Relaxed surfaces of BiPdTe (P213)

Miller indices refer to the conventional cell with roughly a = 6.7 Å. A slab's termination, or an adsorbate's site, needn't be the most stable one. Unless it was free, the lattice is the bulk crystal's, which may come from another functional.

A (100) slab (8 Bi, 8 Pd and 8 Te atoms), relaxed in r2SCAN+rVV10:
24
Lattice="6.6881 0 0 0 6.6881 0 0 0 26.2489" pbc="T T F"
Te 6.027 0.837 7.265
Bi 2.82 6.073 7.295
Pd 1.737 1.698 8.258
Pd 5.159 5.188 8.348
Te 0.963 4.252 8.799
Bi 4.261 2.578 8.874
Bi 0.639 0.788 10.609
Te 4.012 5.906 10.663
Pd 1.551 4.993 11.435
Pd 4.845 1.664 11.483
Te 2.373 2.516 12.309
Bi 5.744 4.163 12.308
Te 5.717 0.828 13.94
Bi 2.4 5.869 13.941
Pd 1.501 1.68 14.766
Pd 4.895 5.039 14.814
Bi 3.983 2.556 15.64
Te 0.668 4.126 15.585
Bi 0.917 0.766 17.375
Te 4.307 5.781 17.45
Pd 1.815 4.844 17.901
Pd 5.081 1.646 17.991
Te 2.683 2.507 18.983
Bi 6.164 3.96 18.953

A (201) slab (16 Bi, 16 Pd and 16 Te atoms), relaxed in r2SCAN+rVV10:
48
Lattice="6.6881 0 0 0 14.955 0 0 0 26.4021" pbc="T T F"
Te 2.199 1.241 8.109
Te 3.936 4.896 8.367
Bi 4.373 8.694 8.537
Bi 3.24 12.504 8.506
Te 6.469 13.453 8.501
Pd 4.48 0.145 8.716
Pd 1.531 3.729 8.87
Te 1.367 9.763 8.873
Bi 0.521 6.298 9.045
Bi 5.696 2.628 9.145
Pd 5.54 11.038 9.261
Pd 1.806 14.275 10.153
Pd 4.799 6.678 10.335
Te 2.306 7.026 11.346
Bi 2.544 3.401 11.354
Te 3.992 10.919 11.376
Bi 4.21 14.738 11.383
Pd 1.58 9.66 11.622
Pd 5.06 2.348 11.813
Bi 0.672 12.327 11.803
Te 0.858 1.055 12.025
Bi 5.716 8.613 12.094
Te 5.759 4.908 12.2
Pd 1.587 5.225 13.245
Pd 4.931 12.721 13.157
Te 2.415 13.038 14.202
Bi 2.372 9.333 14.308
Te 4.202 1.936 14.377
Pd 1.716 0.643 14.589
Bi 4.016 5.619 14.6
Pd 4.924 8.286 14.781
Bi 0.866 3.208 15.019
Te 0.647 7.027 15.026
Bi 5.888 14.545 15.048
Te 5.65 10.92 15.056
Pd 1.455 11.268 16.067
Pd 5.15 3.671 16.249
Pd 2.196 6.908 17.141
Bi 2.352 0.363 17.257
Bi 3.865 11.648 17.357
Te 4.711 8.183 17.529
Pd 4.875 14.217 17.532
Pd 1.136 2.846 17.686
Te 3.125 4.493 17.901
Bi 6.584 5.442 17.896
Bi 1.029 9.252 17.865
Te 0.592 13.051 18.035
Te 5.544 1.75 18.293

A (211) slab (32 Bi, 32 Pd and 32 Te atoms), relaxed in r2SCAN+rVV10 with the first 40 atoms held:
96
Lattice="11.5841 0 0 0 18.9168 0 0 0 25.3816" pbc="T T F"
Bi 3.403 5.971 10.698
Te 6.271 8.285 10.658
Bi 3.403 15.43 10.698
Te 6.271 17.744 10.658
Pd 1.008 2.365 11.346
Bi 5.236 2.365 11.346
Te 8.216 2.365 11.346
Bi 11.126 4.729 11.276
Pd 0.951 7.128 11.326
Pd 1.008 11.823 11.346
Bi 5.236 11.823 11.346
Te 8.216 11.823 11.346
Bi 11.126 14.188 11.276
Pd 0.951 16.587 11.326
Te 2.41 0 11.356
Te 2.41 9.458 11.356
Te 10.132 8.267 12.023
Te 10.132 17.725 12.023
Bi 7.265 5.852 12.063
Bi 7.265 15.31 12.063
Pd 4.813 9.424 12.691
Pd 4.813 18.882 12.691
Pd 4.813 4.729 12.751
Pd 4.813 14.188 12.751
Bi 11.126 1.242 13.428
Te 2.41 3.556 13.388
Bi 11.126 10.701 13.428
Te 2.41 13.014 13.388
Bi 7.265 0 14.007
Bi 7.265 9.458 14.007
Pd 8.674 2.399 14.056
Te 10.132 4.729 14.086
Bi 1.375 7.094 14.076
Te 4.355 7.094 14.076
Pd 8.731 7.094 14.076
Pd 8.674 11.858 14.056
Te 10.132 14.188 14.086
Bi 1.375 16.552 14.076
Te 4.355 16.552 14.076
Pd 8.731 16.552 14.076
Te 9.176 3.411 7.555
Te 9.192 12.819 7.583
Pd 1.072 18.45 7.767
Bi 7.321 1.083 7.965
Bi 7.31 10.513 7.957
Te 6.183 4.76 8.485
Te 6.174 14.182 8.486
Te 0.348 6.64 8.602
Bi 9.036 7.091 8.589
Bi 3.539 9.408 8.592
Te 0.298 16.12 8.587
Bi 8.97 16.556 8.618
Bi 3.581 18.879 8.565
Pd 4.968 2.358 8.687
Pd 11.506 3.792 8.691
Pd 4.96 11.777 8.697
Pd 4.962 7.085 8.816
Pd 11.481 13.046 8.771
Pd 4.969 16.518 8.812
Bi 11.133 1.125 9.243
Te 2.525 3.517 9.221
Te 2.526 12.981 9.198
Bi 11.217 10.41 9.292
Pd 8.577 4.698 9.946
Pd 8.569 14.15 9.947
Pd 8.67 0.002 10.101
Pd 8.687 9.449 10.086
Bi 3.387 1.11 14.756
Te 6.351 3.718 14.806
Bi 3.38 10.563 14.776
Te 6.315 13.113 14.791
Pd 1.01 4.68 15.356
Pd 1.002 14.162 15.356
Pd 0.958 9.47 15.501
Pd 0.98 18.896 15.474
Bi 7.086 6.359 16.236
Te 10.271 8.101 16.168
Bi 7.164 15.638 16.151
Te 10.109 17.772 16.218
Pd 4.831 2.497 16.513
Bi 9.167 1.646 16.624
Pd 7.967 9.225 16.607
Pd 4.786 11.931 16.573
Pd 4.652 16.71 16.627
Pd 4.485 7.274 16.657
Bi 8.988 11.748 16.737
Te 6.106 0.13 16.832
Te 0.508 2.344 16.818
Te 0.378 11.822 16.817
Bi 3.337 4.756 16.929
Bi 3.342 14.277 16.989
Te 5.588 9.614 17.508
Bi 0.304 5.921 17.635
Te 2.157 8.218 17.635
Te 2.341 17.755 17.573
Bi 0.624 15.363 17.767
